Relaxed surfaces of HfNb3C4 (P-3m1)

Miller indices refer to the conventional cell with roughly a = 3.2 Å, c = 10.6 Å. A slab's termination, or an adsorbate's site, needn't be the most stable one. Unless it was free, the lattice is the bulk crystal's, which may come from another functional.

A (10-10) slab (16 C, 4 Hf and 12 Nb atoms), relaxed in r2SCAN:
32
Lattice="3.1656 0 0 0 10.6086 0 0 0 26.8796" pbc="T T F"
Nb 1.583 7.893 7.807
C 0 6.514 8.421
C 0 9.288 8.351
Hf 1.583 10.581 9.349
Nb 1.583 5.373 9.476
C 0 1.353 10.179
C 0 4.049 10.223
Nb 0 7.94 10.266
Nb 1.583 2.647 11.05
C 1.583 9.288 11.133
C 1.583 6.549 11.164
Hf 0 0.007 12.083
Nb 0 5.21 12.116
C 1.583 1.35 12.963
C 1.583 4.013 12.984
Nb 1.583 7.927 12.99
Nb 0 2.682 13.89
C 0 6.596 13.895
C 0 9.258 13.917
Nb 1.583 5.398 14.764
Hf 1.583 10.601 14.796
C 0 1.321 15.747
C 0 4.06 15.716
Nb 0 7.961 15.83
Nb 1.583 2.668 16.614
C 1.583 6.56 16.656
C 1.583 9.256 16.701
Nb 0 5.235 17.403
Hf 0 0.028 17.531
C 1.583 1.32 18.529
C 1.583 4.094 18.459
Nb 0 2.716 19.072

A (01-12) slab (20 C, 5 Hf and 15 Nb atoms), relaxed in r2SCAN:
40
Lattice="3.1656 0 0 0 11.9417 0 0 0 27.5302" pbc="T T F"
C 0 6.965 7.728
Nb 0 8.76 8.645
C 1.583 10.358 8.578
Nb 1.583 6.143 8.812
Hf 0 11.882 8.909
C 1.583 1.746 9.047
Nb 0 3.112 9.435
C 1.583 7.946 9.967
C 0 5.22 10.224
Nb 1.583 9.987 10.988
C 0 11.576 11.083
Hf 1.583 1.211 11.374
Nb 0 7.138 11.351
C 0 2.849 11.517
Nb 1.583 4.485 11.698
C 0 9.175 12.368
C 1.583 6.502 12.747
Nb 0 11.229 13.336
C 1.583 0.891 13.58
Hf 0 2.517 13.765
Nb 1.583 8.488 13.765
C 1.583 4.144 13.951
Nb 0 5.747 14.194
C 1.583 10.475 14.783
C 0 7.802 15.162
Nb 1.583 0.549 15.832
C 0 2.186 16.013
Hf 1.583 3.824 16.156
Nb 0 9.838 16.179
C 0 5.401 16.447
Nb 1.583 6.989 16.542
C 0 11.757 17.306
C 1.583 9.03 17.563
Nb 0 1.923 18.095
C 1.583 3.289 18.483
Hf 0 5.095 18.621
Nb 1.583 10.834 18.718
Nb 0 8.216 18.886
C 1.583 6.618 18.952
C 0 10.011 19.802

A (01-13) slab (40 C, 10 Hf and 30 Nb atoms), relaxed in r2SCAN:
80
Lattice="6.3311 0 0 -1.5828 13.4232 0 0 0 25.8331" pbc="T T F"
Nb 0 4.291 7.754
C 0 6.257 8.222
C 3.165 6.596 8.344
C -0.002 0.029 8.436
C 3.163 0.088 8.396
Nb 1.542 1.473 8.567
Nb 4.787 1.472 8.565
C 1.563 10.082 8.556
C 4.766 10.08 8.555
Hf 3.167 11.649 8.613
Hf -0.003 11.664 8.603
C 1.559 3.739 8.909
C 4.77 3.738 8.906
Nb -0.001 8.522 8.906
Nb 3.166 8.498 8.935
Nb 1.65 5.869 9.62
Nb 4.678 5.868 9.618
C 1.569 8.005 10.358
C 4.762 8.006 10.358
Nb 3.167 3.291 10.48
C 1.569 1.607 10.642
C 4.76 1.607 10.641
Nb -0.002 3.233 10.601
C 0.002 11.789 10.787
C 3.162 11.765 10.786
Hf 1.583 13.388 10.788
Hf 4.746 13.367 10.815
Nb 1.55 10.18 10.956
Nb 4.781 10.183 10.958
C -0.004 5.419 11.201
C 3.167 5.417 11.181
Nb 0.002 7.492 11.824
Nb 3.163 7.538 11.858
C -0.001 9.672 12.49
C 3.168 9.674 12.485
Nb 1.593 4.934 12.748
Nb 4.739 4.937 12.742
C 0.001 3.314 12.822
C 3.166 3.313 12.792
Hf 1.583 1.68 12.917
Hf 4.748 1.68 12.917
C -0.001 0.046 13.042
C 3.164 0.045 13.011
Nb -0.011 11.849 13.085
Nb 3.175 11.846 13.091
C 1.584 7.111 13.343
C 4.746 7.108 13.348
Nb 4.751 9.244 13.975
Nb 1.581 9.291 14.009
C 1.587 11.364 14.632
C 4.746 11.365 14.652
Nb 0.033 6.602 14.877
Nb 3.133 6.599 14.875
Hf 0 3.394 15.046
Hf 3.168 3.416 15.018
C 1.58 4.993 15.046
C 4.752 5.017 15.047
Nb 3.167 0.126 15.233
C 1.596 1.752 15.191
C 4.736 1.753 15.192
Nb -0.001 0.068 15.353
C 0.014 8.778 15.475
C 3.152 8.777 15.475
Nb -0.067 10.913 16.213
Nb 3.236 10.914 16.215
Nb 1.584 8.26 16.927
Nb 4.748 8.285 16.899
C 0.024 13.044 16.924
C 3.144 13.044 16.927
Hf 1.586 5.118 17.23
Hf 4.747 5.134 17.22
Nb 1.623 1.887 17.266
Nb 4.71 1.887 17.268
C 0.02 6.701 17.277
C 3.148 6.702 17.278
C 0.002 3.271 17.437
C 3.167 3.331 17.397
C 4.749 10.186 17.49
C 1.583 10.526 17.611
Nb 1.583 12.492 18.079

A (01-11) slab (16 C, 4 Hf and 12 Nb atoms), relaxed in r2SCAN with the first 15 atoms held:
32
Lattice="3.1656 0 0 -1.5828 10.9571 0 0 0 26.5898" pbc="T T F"
C 0 4.822 11.127
Hf 1.583 0.686 11.252
C 1.583 7.507 11.377
C 0 2.229 11.797
Nb 1.583 3.743 12.35
Nb 0 6.507 12.579
Nb 1.583 9.272 12.809
C 0 10.786 13.361
C 1.583 5.508 13.781
Hf 0 1.372 13.906
C 0 8.193 14.031
C 1.583 2.915 14.451
Nb 0 4.428 15.004
Nb 1.583 7.193 15.233
Nb 0 9.958 15.463
Nb 1.583 8.007 7.778
C 0 9.515 7.965
Hf 0 0.012 8.619
C 0 6.816 8.709
C 1.583 1.693 9.126
Nb 0 2.963 9.813
Nb 1.583 5.904 9.966
Nb 0 8.629 10.161
C 1.583 10.153 10.665
C 0 0.496 16.048
C 0 6.159 16.4
Hf 1.583 2.055 16.525
C 1.583 8.814 16.694
C 0 3.539 17.234
Nb 1.583 5.047 17.539
Nb 0 7.642 17.843
C 1.583 6.64 18.801

A (10-12) slab (20 C, 5 Hf and 15 Nb atoms), relaxed in r2SCAN:
40
Lattice="3.1656 0 0 0 11.9417 0 0 0 27.612" pbc="T T F"
C 0 7.033 7.659
Nb 0 5.336 8.602
C 1.583 3.66 8.665
Hf 1.583 8.017 8.787
C 1.583 0.539 9.135
Nb 0 2.245 9.085
Nb 0 11.132 9.528
C 1.583 6.108 9.957
C 0 8.978 10.222
Nb 1.583 4.106 11.013
C 0 2.506 11.141
Hf 0 6.959 11.37
Nb 1.583 0.97 11.459
C 0 11.352 11.611
Nb 1.583 9.716 11.721
C 0 4.891 12.38
C 1.583 7.708 12.789
Nb 0 2.848 13.382
C 1.583 1.233 13.622
Hf 1.583 5.648 13.806
Nb 0 11.619 13.806
C 1.583 10.063 13.99
Nb 0 8.449 14.23
C 1.583 3.589 14.823
C 0 6.406 15.232
Nb 1.583 1.581 15.891
C 0 11.886 16.001
Hf 0 4.338 16.242
Nb 1.583 10.327 16.153
C 0 8.791 16.471
Nb 1.583 7.19 16.599
C 0 2.319 17.39
C 1.583 5.188 17.655
Nb 0 0.164 18.085
Nb 0 9.051 18.527
C 1.583 10.758 18.477
Hf 1.583 3.28 18.825
C 1.583 7.637 18.947
Nb 0 5.96 19.01
C 0 4.263 19.953
